Relaxed crystal structures

Ba3Sc2O5Cl2 (I4/mmm), relaxed in r2SCAN+rVV10:
{"group": "I4/mmm", "cell": {"a": 4.2, "c": 24.409}, "sites": [["Ba", "2a", 0, 0, 0], ["Ba", "4e", 0, 0, 0.1596], ["Sc", "4e", 0, 0, 0.4194], ["O", "2b", 0, 0, 0.5], ["O", "8g", 0, 0.5, 0.0909], ["Cl", "4e", 0, 0, 0.2962]]}

Ba2ScHO3 (P4/nmm), relaxed in r2SCAN+rVV10:
{"group": "P4/nmm", "origin": 2, "cell": {"a": 4.132, "c": 13.791}, "sites": [["Ba", "2c", 0.25, 0.25, 0.6025], ["Ba", "2c", 0.25, 0.25, 0.8751], ["Sc", "2c", 0.25, 0.25, 0.2677], ["O", "2c", 0.25, 0.25, 0.4124], ["O", "4f", 0.75, 0.25, 0.2463], ["H", "2c", 0.25, 0.25, 0.0831]]}

BaScBr5 (C2/c), relaxed in r2SCAN+rVV10:
{"group": "C2/c", "cell": {"a": 11.83, "b": 7.333, "c": 11.05, "beta": 113.76}, "sites": [["Ba", "4e", 0, 0.5069, 0.25], ["Sc", "4a", 0, 0, 0], ["Br", "4e", 0, 0.9584, 0.25], ["Br", "8f", 0.1173, 0.6878, 1.0357], ["Br", "8f", 0.2027, 0.1743, 0.1211]]}

TlBaScBr6 (Pc), relaxed in r2SCAN+rVV10:
{"group": "Pn", "cell": {"a": 10.254, "b": 7.906, "c": 7.138, "beta": 88.86}, "sites": [["Sc", "2a", 0, 0.2592, 0.5], ["Ba", "2a", 0.2538, 0.1579, -0.0327], ["Tl", "2a", 0.7488, 0.3322, 1.0267], ["Br", "2a", 0.252, 0.264, 0.4126], ["Br", "2a", 0.749, 0.2402, 0.575], ["Br", "2a", 0.9636, 0.067, 0.1965], ["Br", "2a", 0.0451, 0.4295, 0.8091], ["Br", "2a", 0.0374, 0.9684, 0.6839], ["Br", "2a", 0.9595, 0.5459, 0.3203]]}

TlBaScBr6 (P21), relaxed in r2SCAN+rVV10:
{"group": "P2_1", "cell": {"a": 10.323, "b": 7.847, "c": 7.166, "beta": 88.85}, "sites": [["Sc", "2a", 0.7444, 0.25, 0.2469], ["Ba", "2a", 0.0024, 0.1634, 0.7233], ["Tl", "2a", 0.4989, 0.3307, 0.78], ["Br", "2a", 0.0027, 0.2594, 0.1708], ["Br", "2a", 0.5019, 0.2375, 0.3313], ["Br", "2a", 0.7184, 0.0675, 0.9438], ["Br", "2a", 0.7978, 0.4343, 0.5534], ["Br", "2a", 0.7969, 0.9622, 0.4374], ["Br", "2a", 0.7212, 0.541, 0.0701]]}

TlBaScBr6 (P21), relaxed in r2SCAN:
{"group": "P2_1", "cell": {"a": 10.385, "b": 8.142, "c": 7.236, "beta": 88.21}, "sites": [["Sc", "2a", 0.7474, 0.25, 0.2476], ["Ba", "2a", 0.005, 0.1562, 0.7203], ["Tl", "2a", 0.4988, 0.3404, 0.7837], ["Br", "2a", 0.0037, 0.2678, 0.1608], ["Br", "2a", 0.507, 0.2295, 0.3423], ["Br", "2a", 0.718, 0.0808, 0.9429], ["Br", "2a", 0.8024, 0.4225, 0.5552], ["Br", "2a", 0.8048, 0.9677, 0.427], ["Br", "2a", 0.7177, 0.5358, 0.0835]]}

BaScInBr6 (P21), relaxed in r2SCAN+rVV10:
{"group": "P2_1", "cell": {"a": 10.276, "b": 7.887, "c": 7.16, "beta": 88.67}, "sites": [["Sc", "2a", 0.7446, 0.25, 0.2467], ["Ba", "2a", 0.0031, 0.1619, 0.7229], ["In", "2a", 0.5022, 0.3363, 0.7748], ["Br", "2a", 0.0038, 0.2605, 0.1695], ["Br", "2a", 0.5014, 0.2333, 0.3383], ["Br", "2a", 0.7166, 0.0705, 0.9429], ["Br", "2a", 0.7975, 0.4321, 0.5552], ["Br", "2a", 0.7981, 0.9627, 0.4357], ["Br", "2a", 0.7184, 0.5402, 0.0738]]}

CsBaScBr6 (P21), relaxed in r2SCAN+rVV10:
{"group": "P2_1", "cell": {"a": 10.834, "b": 7.554, "c": 7.402, "beta": 90.74}, "sites": [["Sc", "2a", 0.7577, 0.25, 0.2375], ["Ba", "2a", -0.0025, 0.1864, 0.7401], ["Cs", "2a", 0.4956, 0.2822, 0.7614], ["Br", "2a", 0.0025, 0.2534, 0.1862], ["Br", "2a", 0.5208, 0.2581, 0.2812], ["Br", "2a", 0.7428, 0.0412, 0.9567], ["Br", "2a", 0.8021, 0.4552, 0.5273], ["Br", "2a", 0.7988, 0.9675, 0.4513], ["Br", "2a", 0.7483, 0.5356, 0.0381]]}

RbBaScBr6 (P21), relaxed in r2SCAN+rVV10:
{"group": "P2_1", "cell": {"a": 10.528, "b": 7.783, "c": 7.241, "beta": 89.33}, "sites": [["Sc", "2a", 0.7498, 0.25, 0.244], ["Ba", "2a", 0.0006, 0.1677, 0.7271], ["Rb", "2a", 0.497, 0.3178, 0.78], ["Br", "2a", 0.0026, 0.2572, 0.1752], ["Br", "2a", 0.5098, 0.2467, 0.3124], ["Br", "2a", 0.7275, 0.0613, 0.9466], ["Br", "2a", 0.8001, 0.4387, 0.5464], ["Br", "2a", 0.7975, 0.9628, 0.4405], ["Br", "2a", 0.7322, 0.5402, 0.0612]]}

TlBaScBr6 (P-1), relaxed in r2SCAN+rVV10:
{"group": "P-1", "cell": {"a": 10.301, "b": 7.838, "c": 7.157, "alpha": 89.9, "beta": 88.88, "gamma": 90.1}, "sites": [["Sc", "1g", 0, 0.5, 0.5], ["Sc", "1d", 0.5, 0, 0], ["Ba", "2i", 0.2514, 0.412, 0.9677], ["Tl", "2i", 0.2479, 0.922, 0.5249], ["Br", "2i", 0.2505, 0.5115, 0.4175], ["Br", "2i", 0.961, 0.3172, 0.1924], ["Br", "2i", 0.0411, 0.2162, 0.6884], ["Br", "2i", 0.2499, 0.0102, 0.0797], ["Br", "2i", 0.5418, 0.8139, 0.3013], ["Br", "2i", 0.4649, 0.7048, 0.8193]]}

TlBaScBr6 (P321), relaxed in r2SCAN+rVV10:
{"group": "P321", "cell": {"a": 12.617, "c": 6.17}, "sites": [["Ba", "3e", 0.3651, 0, 0], ["Tl", "3f", 0.6556, 0, 0.5], ["Sc", "1a", 0, 0, 0], ["Sc", "2d", "1/3", "2/3", 0.258], ["Br", "6g", 0.1085, 0.9115, 0.7542], ["Br", "6g", 0.5124, 0.6727, 0.4853], ["Br", "6g", 0.1657, 0.675, 0.0113]]}
